Relaxed crystal structures

LiFe3Co3P4 (P-6m2), relaxed in LDA:
{"group": "P-6m2", "cell": {"a": 6.386, "c": 3.295}, "sites": [["Li", "1a", 0, 0, 0], ["Fe", "3j", 0.5364, 0.4636, 0], ["Co", "3k", 0.2, 0.8, 0.5], ["P", "1c", "1/3", "2/3", 0], ["P", "3k", 0.8144, 0.1856, 0.5]]}

LiMn3Co3P4 (P-6m2), relaxed in LDA:
{"group": "P-6m2", "cell": {"a": 6.455, "c": 3.303}, "sites": [["Li", "1a", 0, 0, 0], ["Mn", "3j", 0.5375, 0.4625, 0], ["Co", "3k", 0.2007, 0.7993, 0.5], ["P", "1c", "1/3", "2/3", 0], ["P", "3k", 0.8184, 0.1816, 0.5]]}
